Relaxed structures from a DFT study of CH3C(CH)NCH adsorbed on Si-terminated CoSi2(111)

They can include metastable forms and reference structures, such as a clean host or a free molecule. Learned potentials proposed many of the starting structures, and made any amorphous part.

A slab (C4Co36H5NSi72), relaxed in rev-vdW-DF2 with the first 54 atoms held:
118
Lattice="11.3475 0 0 -5.6737 9.8272 0 0 0 27.5" pbc="T T F"
Si 0 2.184 6
Si 3.783 2.184 6
Si 7.565 2.184 6
Si -1.891 5.46 6
Si 1.891 5.46 6
Si 5.674 5.46 6
Si -3.782 8.735 6
Si 0 8.735 6
Si 3.783 8.735 6
Co 1.891 1.092 6.772
Co 5.674 1.092 6.772
Co 9.456 1.092 6.772
Co 0 4.368 6.772
Co 3.783 4.368 6.772
Co 7.565 4.368 6.772
Co -1.891 7.643 6.772
Co 1.891 7.643 6.772
Co 5.674 7.643 6.772
Si 0 0 7.544
Si 3.783 0 7.544
Si 7.565 0 7.544
Si -1.891 3.276 7.544
Si 1.891 3.276 7.544
Si 5.674 3.276 7.544
Si -3.783 6.552 7.544
Si 0 6.552 7.544
Si 3.783 6.552 7.544
Si 1.891 1.092 9.088
Si 5.674 1.092 9.088
Si 9.456 1.092 9.088
Si 0 4.368 9.088
Si 3.783 4.368 9.088
Si 7.565 4.368 9.088
Si -1.891 7.643 9.088
Si 1.891 7.643 9.088
Si 5.674 7.643 9.088
Co 0 0 9.861
Co 3.783 0 9.861
Co 7.565 0 9.861
Co -1.891 3.276 9.861
Co 1.891 3.276 9.861
Co 5.674 3.276 9.861
Co -3.783 6.552 9.861
Co 0 6.552 9.861
Co 3.783 6.552 9.861
Si 0 2.184 10.633
Si 3.783 2.184 10.633
Si 7.565 2.184 10.633
Si -1.891 5.46 10.633
Si 1.891 5.46 10.633
Si 5.674 5.46 10.633
Si -3.782 8.735 10.633
Si 0 8.735 10.633
Si 3.783 8.735 10.633
Si -1.87 3.26 12.186
Si 1.922 3.266 12.192
Si 5.706 3.264 12.189
Si -3.748 6.528 12.193
Si 0.04 6.519 12.198
Si 3.814 6.532 12.194
Si -5.649 9.811 12.19
Si -1.852 9.81 12.192
Si 1.915 9.82 12.182
Co 0.026 2.173 12.931
Co 3.806 2.179 12.933
Co -1.862 5.439 12.944
Co 5.703 5.447 12.938
Co -3.755 8.721 12.928
Co 0.035 8.7 12.937
Co 3.801 8.719 12.937
Co 7.589 2.18 12.961
Co 1.936 5.439 12.953
Si 1.914 1.082 13.701
Si 5.691 1.069 13.693
Si 9.474 1.083 13.69
Si 3.825 4.348 13.742
Si 0.029 4.353 13.709
Si -1.868 7.627 13.717
Si 1.921 7.628 13.727
Si 5.692 7.633 13.708
Si 7.585 4.363 13.755
Si 0.026 2.158 15.236
Si -3.779 8.724 15.226
Si 3.81 8.726 15.246
Si 3.797 2.15 15.252
Si 7.553 2.18 15.259
Si -1.857 5.439 15.251
Si 1.953 5.438 15.274
Si 5.709 5.469 15.251
Si 0.039 8.691 15.254
Co 5.595 1.005 16.008
Co 1.894 1.082 16.011
Co 9.44 1.099 15.98
Co 0.034 4.347 16.01
Co -1.868 7.614 16.032
Co 1.926 7.646 16.045
Co 5.681 7.644 16.02
Co 3.864 4.317 16.067
Co 7.575 4.445 16.115
Si 11.329 0.011 16.675
Si 5.77 3.218 16.736
Si -1.848 3.254 16.708
Si 1.912 3.268 16.703
Si 0.029 6.535 16.678
Si 3.796 6.53 16.711
Si -3.779 6.631 16.701
Si -1.958 9.771 16.667
Si 1.929 9.824 16.831
C 6.324 0.923 17.904
C 8.259 3.995 18.002
N 6.575 2.348 18.137
H -2.522 4.701 18.63
H 5.805 0.391 18.714
C 7.668 2.883 18.692
H 8.835 1.307 19.519
C 8.312 2.216 19.865
H 9.056 2.877 20.327
H 7.566 1.908 20.612

A slab (C4Co36H5NSi72), relaxed in rev-vdW-DF2 with the first 54 atoms held:
118
Lattice="11.3475 0 0 -5.6737 9.8272 0 0 0 27.5" pbc="T T F"
Si 0 2.184 6
Si 3.783 2.184 6
Si 7.565 2.184 6
Si -1.891 5.46 6
Si 1.891 5.46 6
Si 5.674 5.46 6
Si -3.782 8.735 6
Si 0 8.735 6
Si 3.783 8.735 6
Co 1.891 1.092 6.772
Co 5.674 1.092 6.772
Co 9.456 1.092 6.772
Co 0 4.368 6.772
Co 3.783 4.368 6.772
Co 7.565 4.368 6.772
Co -1.891 7.643 6.772
Co 1.891 7.643 6.772
Co 5.674 7.643 6.772
Si 0 0 7.544
Si 3.783 0 7.544
Si 7.565 0 7.544
Si -1.891 3.276 7.544
Si 1.891 3.276 7.544
Si 5.674 3.276 7.544
Si -3.783 6.552 7.544
Si 0 6.552 7.544
Si 3.783 6.552 7.544
Si 1.891 1.092 9.088
Si 5.674 1.092 9.088
Si 9.456 1.092 9.088
Si 0 4.368 9.088
Si 3.783 4.368 9.088
Si 7.565 4.368 9.088
Si -1.891 7.643 9.088
Si 1.891 7.643 9.088
Si 5.674 7.643 9.088
Co 0 0 9.861
Co 3.783 0 9.861
Co 7.565 0 9.861
Co -1.891 3.276 9.861
Co 1.891 3.276 9.861
Co 5.674 3.276 9.861
Co -3.783 6.552 9.861
Co 0 6.552 9.861
Co 3.783 6.552 9.861
Si 0 2.184 10.633
Si 3.783 2.184 10.633
Si 7.565 2.184 10.633
Si -1.891 5.46 10.633
Si 1.891 5.46 10.633
Si 5.674 5.46 10.633
Si -3.782 8.735 10.633
Si 0 8.735 10.633
Si 3.783 8.735 10.633
Si -1.86 3.282 12.19
Si 1.916 3.261 12.191
Si 5.703 3.253 12.185
Si -3.756 6.545 12.184
Si 0.026 6.543 12.19
Si 3.806 6.538 12.189
Si -5.657 9.815 12.194
Si -1.874 9.808 12.181
Si 1.915 9.801 12.191
Co 0.018 2.18 12.936
Co 7.606 2.162 12.924
Co 1.913 5.449 12.939
Co 5.699 5.443 12.938
Co -3.773 8.725 12.949
Co 0.019 8.72 12.942
Co 3.797 8.715 12.947
Co 3.804 2.166 12.952
Co -1.863 5.469 12.957
Si 1.904 1.082 13.707
Si 5.698 1.082 13.671
Si 9.485 1.072 13.712
Si 0.016 4.365 13.711
Si 3.795 4.359 13.699
Si 7.589 4.354 13.669
Si 1.896 7.63 13.73
Si 5.689 7.627 13.711
Si -1.883 7.657 13.736
Si 0.013 2.187 15.249
Si 7.624 2.171 15.228
Si 1.922 5.433 15.241
Si 5.657 5.422 15.236
Si 0.001 8.736 15.246
Si 3.799 2.174 15.274
Si -1.88 5.493 15.262
Si -3.801 8.726 15.259
Si 3.791 8.691 15.264
Co 5.742 1.104 15.945
Co 1.885 1.093 16.006
Co 9.492 1.06 16.02
Co 7.591 4.344 15.954
Co -0.005 4.381 16.021
Co 3.787 4.35 16.015
Co 5.691 7.588 16.018
Co 1.848 7.61 16.052
Co -1.902 7.747 16.066
Si 5.706 3.276 16.629
Si 1.932 9.811 16.648
Si 3.793 0.123 16.727
Si -1.879 3.256 16.662
Si 1.875 3.268 16.68
Si 7.546 6.437 16.735
Si 3.77 6.547 16.695
Si -5.655 9.794 16.687
Si -0.01 6.506 16.764
C -2.638 7.299 17.903
N -1.236 7.339 17.956
C -1.113 9.699 18.433
H -3.095 8.047 18.564
C -0.742 8.447 18.78
H 4.83 0.71 19.081
H 1.026 7.529 19.548
C 0.113 8.022 19.926
H 0.414 8.889 20.527
H -0.41 7.295 20.568

A slab (C4Co36H5NSi72), relaxed in rev-vdW-DF2 with the first 54 atoms held:
118
Lattice="11.3475 0 0 -5.6737 9.8272 0 0 0 27.5" pbc="T T F"
Si 0 2.184 6
Si 3.783 2.184 6
Si 7.565 2.184 6
Si -1.891 5.46 6
Si 1.891 5.46 6
Si 5.674 5.46 6
Si -3.782 8.735 6
Si 0 8.735 6
Si 3.783 8.735 6
Co 1.891 1.092 6.772
Co 5.674 1.092 6.772
Co 9.456 1.092 6.772
Co 0 4.368 6.772
Co 3.783 4.368 6.772
Co 7.565 4.368 6.772
Co -1.891 7.643 6.772
Co 1.891 7.643 6.772
Co 5.674 7.643 6.772
Si 0 0 7.544
Si 3.783 0 7.544
Si 7.565 0 7.544
Si -1.891 3.276 7.544
Si 1.891 3.276 7.544
Si 5.674 3.276 7.544
Si -3.783 6.552 7.544
Si 0 6.552 7.544
Si 3.783 6.552 7.544
Si 1.891 1.092 9.088
Si 5.674 1.092 9.088
Si 9.456 1.092 9.088
Si 0 4.368 9.088
Si 3.783 4.368 9.088
Si 7.565 4.368 9.088
Si -1.891 7.643 9.088
Si 1.891 7.643 9.088
Si 5.674 7.643 9.088
Co 0 0 9.861
Co 3.783 0 9.861
Co 7.565 0 9.861
Co -1.891 3.276 9.861
Co 1.891 3.276 9.861
Co 5.674 3.276 9.861
Co -3.783 6.552 9.861
Co 0 6.552 9.861
Co 3.783 6.552 9.861
Si 0 2.184 10.633
Si 3.783 2.184 10.633
Si 7.565 2.184 10.633
Si -1.891 5.46 10.633
Si 1.891 5.46 10.633
Si 5.674 5.46 10.633
Si -3.782 8.735 10.633
Si 0 8.735 10.633
Si 3.783 8.735 10.633
Si -1.856 3.262 12.186
Si 1.928 3.256 12.184
Si 5.694 3.261 12.194
Si -3.774 6.542 12.195
Si 0.037 6.527 12.192
Si 3.805 6.527 12.191
Si -5.639 9.811 12.191
Si -1.864 9.82 12.18
Si 1.92 9.81 12.188
Co 0.034 2.17 12.936
Co 7.599 2.174 12.919
Co -1.878 5.449 12.919
Co 0.032 8.713 12.933
Co 3.808 8.717 12.935
Co 3.807 2.179 12.965
Co 1.926 5.429 12.965
Co 5.68 5.442 12.956
Co -3.756 8.726 12.952
Si 1.913 1.085 13.734
Si 5.697 1.079 13.679
Si 9.477 1.078 13.692
Si 0.012 4.357 13.678
Si 7.577 4.357 13.705
Si -1.87 7.636 13.692
Si 1.917 7.621 13.708
Si 5.695 7.632 13.719
Si 3.802 4.35 13.785
Si -0.01 2.158 15.236
Si 7.592 2.176 15.223
Si -1.894 5.461 15.222
Si 0.058 8.706 15.236
Si 3.801 8.728 15.242
Si 3.777 2.171 15.275
Si 1.916 5.415 15.281
Si 5.667 5.439 15.276
Si -3.749 8.763 15.271
Co 5.692 1.075 15.96
Co 9.457 1.083 15.999
Co -0.024 4.362 15.961
Co 7.577 4.368 16.011
Co -1.87 7.646 15.989
Co 1.924 7.61 16.021
Co 5.712 7.641 16.028
Co 1.871 1.124 16.086
Co 3.82 4.35 16.187
Si -0.002 6.544 16.645
Si 5.75 3.229 16.656
Si 9.446 3.271 16.674
Si -3.75 6.547 16.668
Si 3.824 6.597 16.685
Si -1.829 9.801 16.69
Si 1.895 9.82 16.678
Si 5.641 9.819 16.663
Si 1.757 3.277 16.752
C 2.796 0.718 18.088
C 2.894 3.845 18.063
H 2.67 4.793 18.569
H -3.506 9.805 18.607
N 3.349 1.605 18.935
C 3.552 2.885 18.951
H 5.144 4.161 19.654
C 4.419 3.436 20.055
H 4.95 2.63 20.575
H 3.789 3.975 20.782

A slab (C4Co36H5NSi72), relaxed in rev-vdW-DF2 with the first 54 atoms held:
118
Lattice="11.3475 0 0 -5.6737 9.8272 0 0 0 27.5" pbc="T T F"
Si 0 2.184 6
Si 3.783 2.184 6
Si 7.565 2.184 6
Si -1.891 5.46 6
Si 1.891 5.46 6
Si 5.674 5.46 6
Si -3.782 8.735 6
Si 0 8.735 6
Si 3.783 8.735 6
Co 1.891 1.092 6.772
Co 5.674 1.092 6.772
Co 9.456 1.092 6.772
Co 0 4.368 6.772
Co 3.783 4.368 6.772
Co 7.565 4.368 6.772
Co -1.891 7.643 6.772
Co 1.891 7.643 6.772
Co 5.674 7.643 6.772
Si 0 0 7.544
Si 3.783 0 7.544
Si 7.565 0 7.544
Si -1.891 3.276 7.544
Si 1.891 3.276 7.544
Si 5.674 3.276 7.544
Si -3.783 6.552 7.544
Si 0 6.552 7.544
Si 3.783 6.552 7.544
Si 1.891 1.092 9.088
Si 5.674 1.092 9.088
Si 9.456 1.092 9.088
Si 0 4.368 9.088
Si 3.783 4.368 9.088
Si 7.565 4.368 9.088
Si -1.891 7.643 9.088
Si 1.891 7.643 9.088
Si 5.674 7.643 9.088
Co 0 0 9.861
Co 3.783 0 9.861
Co 7.565 0 9.861
Co -1.891 3.276 9.861
Co 1.891 3.276 9.861
Co 5.674 3.276 9.861
Co -3.783 6.552 9.861
Co 0 6.552 9.861
Co 3.783 6.552 9.861
Si 0 2.184 10.633
Si 3.783 2.184 10.633
Si 7.565 2.184 10.633
Si -1.891 5.46 10.633
Si 1.891 5.46 10.633
Si 5.674 5.46 10.633
Si -3.782 8.735 10.633
Si 0 8.735 10.633
Si 3.783 8.735 10.633
Si 0.041 0.015 12.191
Si -1.864 3.268 12.18
Si 1.911 3.265 12.195
Si 5.699 3.259 12.187
Si -3.746 6.533 12.193
Si 0.018 6.524 12.183
Si 3.796 6.519 12.189
Si -1.862 9.811 12.185
Si 1.921 9.807 12.183
Co 3.806 2.168 12.938
Co 7.586 2.164 12.941
Co 5.693 5.445 12.935
Co -3.753 8.73 12.939
Co 0.023 8.717 12.945
Co 3.829 8.715 12.899
Co 0.023 2.202 12.974
Co -1.863 5.437 12.977
Co 1.899 5.436 12.963
Si 1.906 1.09 13.712
Si 5.681 1.078 13.692
Si 9.478 1.076 13.663
Si 3.795 4.356 13.708
Si 7.58 4.352 13.685
Si -1.871 7.628 13.697
Si 1.92 7.636 13.653
Si 5.704 7.63 13.694
Si 0.016 4.372 13.799
Si 7.542 2.144 15.239
Si 3.79 2.176 15.243
Si 5.679 5.445 15.244
Si -3.765 8.735 15.249
Si 3.84 8.715 15.19
Si 0 2.225 15.296
Si -1.869 5.435 15.295
Si 1.872 5.458 15.292
Si 0.021 8.733 15.26
Co 9.471 1.04 15.938
Co 1.963 7.668 15.916
Co 1.881 1.097 16.021
Co 5.663 1.08 16.008
Co 7.56 4.344 15.974
Co 3.78 4.371 16.014
Co -1.879 7.632 15.989
Co 5.7 7.63 16.006
Co 0 4.417 16.208
Si 7.567 6.544 16.639
Si 1.909 9.822 16.623
Si 9.348 3.14 16.653
Si 1.952 3.248 16.673
Si 5.66 3.271 16.667
Si 3.807 6.564 16.653
Si 0.084 6.685 16.726
Si -1.905 9.826 16.674
Si 5.673 9.804 16.653
N -0.488 4.419 18.143
C -1.488 3.611 18.381
C 0.288 6.567 18.583
C 0.013 5.354 19.101
H 0.583 7.405 19.218
H -1.925 3.487 19.381
C 0.062 4.938 20.537
H 0.611 3.99 20.652
H -0.949 4.787 20.95
H 0.557 5.712 21.135
